Relaxed structures: Fm-3m KBr(100) on Fm-3m K2Se(110)

6 cells of KBr(100) on 3 of K2Se(110), with [011] along [1-1-2]; the film is strained by +1.0% and −4.7% in the plane and +0.5% along its normal. The learned potential PET-MAD placed the film on the substrate, for up to three pairs of terminations. DFT then relaxed up to 6 Å on each side of the interface, with the rest of the substrate held and the rest of the film rigid, and the same atoms of each slab alone.

The interface (36 Br, 78 K and 21 Se atoms), relaxed in r2SCAN+rVV10:
135
Lattice="5.3996 7.6361 0 -10.7991 7.6361 0 0 0 50.4" pbc="T T F"
K -8.104 5.866 7.338
K -2.704 5.866 7.338
K 2.695 5.866 7.338
K -8.104 9.407 7.341
K -2.705 9.407 7.341
K 2.695 9.407 7.341
Se -5.407 7.634 7.479
Se -0.007 7.634 7.479
Se 5.392 7.634 7.479
Se -2.707 3.818 9.936
Se 2.693 3.818 9.936
Se -2.707 11.454 9.936
K -0.004 1.921 10.051
K -5.403 5.715 10.055
K -0.003 5.715 10.055
K -5.404 9.557 10.051
K -0.004 9.557 10.051
K -5.403 13.352 10.055
Se 0 0 12.702
K -2.7 1.909 12.702
K -8.099 5.727 12.702
K -2.7 5.727 12.702
K 2.7 5.727 12.702
Se -5.4 7.636 12.702
Se 0 7.636 12.702
K -8.099 9.545 12.702
K -2.7 9.545 12.702
K 0 1.909 15.402
Se -2.7 3.818 15.402
Se 2.7 3.818 15.402
K -5.4 5.727 15.402
K 0 5.727 15.402
K -5.4 9.545 15.402
K 0 9.545 15.402
Se -2.7 11.454 15.402
K -5.4 13.363 15.402
Se 0 0 18.102
K -2.7 1.909 18.102
K -8.099 5.727 18.102
K -2.7 5.727 18.102
K 2.7 5.727 18.102
Se -5.4 7.636 18.102
Se 0 7.636 18.102
K -8.099 9.545 18.102
K -2.7 9.545 18.102
K 0.014 1.955 20.724
K -0.01 5.669 20.722
K 0.018 9.567 20.706
K -5.411 13.322 20.697
K -5.399 5.741 20.83
K -5.389 9.522 20.836
Se -2.693 11.448 20.829
Se -2.719 3.819 20.86
Se -8.075 11.439 20.86
Se 0.005 0.01 23.236
Se 0.006 7.601 23.245
K 2.678 5.867 23.427
K 2.738 9.381 23.423
K -2.511 9.5 23.432
K -2.868 13.401 23.42
K -2.685 5.794 23.526
Se -5.392 7.627 23.526
K -8.107 9.451 23.523
Br -0.013 3.782 26.247
K -0.372 7.089 26.412
K -10.44 8.112 26.408
K -6.537 5.934 26.538
K -4.283 9.26 26.516
Br -1.034 10.309 26.486
Br -4.387 12.525 26.465
Br 2.695 7.597 26.694
Br -3.381 6.183 26.818
Br -7.435 9.012 26.821
K -3.212 3.075 26.902
K -7.613 12.119 26.904
K 0.001 3.767 29.774
K -0.955 10.134 29.826
K -4.44 12.674 29.816
Br -6.699 5.692 29.881
Br -0.412 6.958 29.867
Br -10.378 8.214 29.869
Br -4.094 9.482 29.875
Br -3.163 3.123 30.019
K -3.551 6.329 29.986
K 2.704 7.588 29.965
K -7.24 8.848 29.987
Br -7.632 12.052 30.02
K -3.144 3.129 33.201
Br 0.005 3.766 33.201
K -6.744 5.675 33.201
Br -3.594 6.311 33.201
K -0.445 6.947 33.201
Br 2.705 7.584 33.201
K -10.344 8.22 33.201
Br -7.194 8.856 33.201
K -4.044 9.493 33.201
Br -0.895 10.129 33.201
K -7.644 12.038 33.201
Br -4.494 12.674 33.201
Br -3.144 3.129 36.489
K 0.005 3.766 36.489
Br -6.744 5.675 36.489
K -3.594 6.311 36.489
Br -0.445 6.947 36.489
K 2.705 7.584 36.489
Br -10.344 8.22 36.489
K -7.194 8.856 36.489
Br -4.044 9.493 36.489
K -0.895 10.129 36.489
Br -7.644 12.038 36.489
K -4.494 12.674 36.489
K -3.137 3.135 39.776
Br 0.01 3.771 39.766
K -6.737 5.68 39.776
Br -3.589 6.316 39.766
K -0.437 6.952 39.776
Br 2.71 7.589 39.766
K -10.336 8.225 39.776
Br -7.189 8.862 39.766
K -4.037 9.498 39.776
Br -0.89 10.135 39.766
K -7.637 12.043 39.776
Br -4.489 12.68 39.766
K 0.006 3.767 43.037
K -3.594 6.313 43.037
K 2.706 7.585 43.037
K -7.194 8.858 43.037
K -0.894 10.131 43.037
K -4.494 12.676 43.037
Br -3.144 3.133 43.066
Br -6.744 5.678 43.066
Br -0.445 6.951 43.066
Br -10.344 8.224 43.066
Br -4.044 9.496 43.066
Br -7.644 12.042 43.066

The strained slab of Fm-3m KBr(100) alone (36 Br and 36 K atoms), relaxed in r2SCAN+rVV10:
72
Lattice="5.3996 7.6361 0 -10.7991 7.6361 0 0 0 30.24" pbc="T T F"
K -3.134 3.122 6.931
Br 0.014 3.759 6.905
K -6.737 5.666 6.933
Br -3.589 6.306 6.908
K -0.438 6.942 6.925
Br 2.71 7.578 6.91
K -10.34 8.208 6.931
Br -7.189 8.848 6.896
K -4.036 9.484 6.925
Br -0.886 10.124 6.906
K -7.635 12.033 6.929
Br -4.482 12.666 6.912
Br -3.147 3.113 10.202
K 0.004 3.744 10.191
Br -6.744 5.656 10.204
K -3.592 6.295 10.2
Br -0.441 6.928 10.198
K 2.706 7.569 10.196
Br -10.345 8.2 10.2
K -7.195 8.838 10.186
Br -4.044 9.475 10.2
K -0.895 10.107 10.191
Br -7.65 12.023 10.201
K -4.496 12.651 10.203
K -3.14 3.121 13.478
Br 0.009 3.757 13.478
K -6.74 5.667 13.478
Br -3.59 6.303 13.478
K -0.441 6.939 13.478
Br 2.709 7.575 13.478
K -10.34 8.212 13.478
Br -7.19 8.848 13.478
K -4.04 9.485 13.478
Br -0.89 10.121 13.478
K -7.64 12.03 13.478
Br -4.49 12.666 13.478
Br -3.14 3.121 16.766
K 0.009 3.757 16.766
Br -6.74 5.667 16.766
K -3.59 6.303 16.766
Br -0.441 6.939 16.766
K 2.709 7.575 16.766
Br -10.34 8.212 16.766
K -7.19 8.848 16.766
Br -4.04 9.485 16.766
K -0.89 10.121 16.766
Br -7.64 12.03 16.766
K -4.49 12.666 16.766
Br 0.015 3.763 20.043
Br -3.585 6.308 20.043
Br 2.714 7.581 20.043
Br -7.185 8.854 20.043
Br -0.885 10.127 20.043
Br -4.485 12.672 20.043
K -3.133 3.126 20.054
K -6.732 5.672 20.054
K -0.433 6.944 20.054
K -10.332 8.217 20.054
K -4.033 9.49 20.054
K -7.632 12.035 20.054
Br -3.14 3.125 23.344
K 0.01 3.759 23.314
Br -6.74 5.67 23.344
K -3.59 6.305 23.314
Br -0.441 6.943 23.344
K 2.71 7.577 23.314
Br -10.34 8.216 23.344
K -7.189 8.85 23.314
Br -4.04 9.488 23.344
K -0.89 10.123 23.314
Br -7.64 12.034 23.344
K -4.49 12.668 23.314
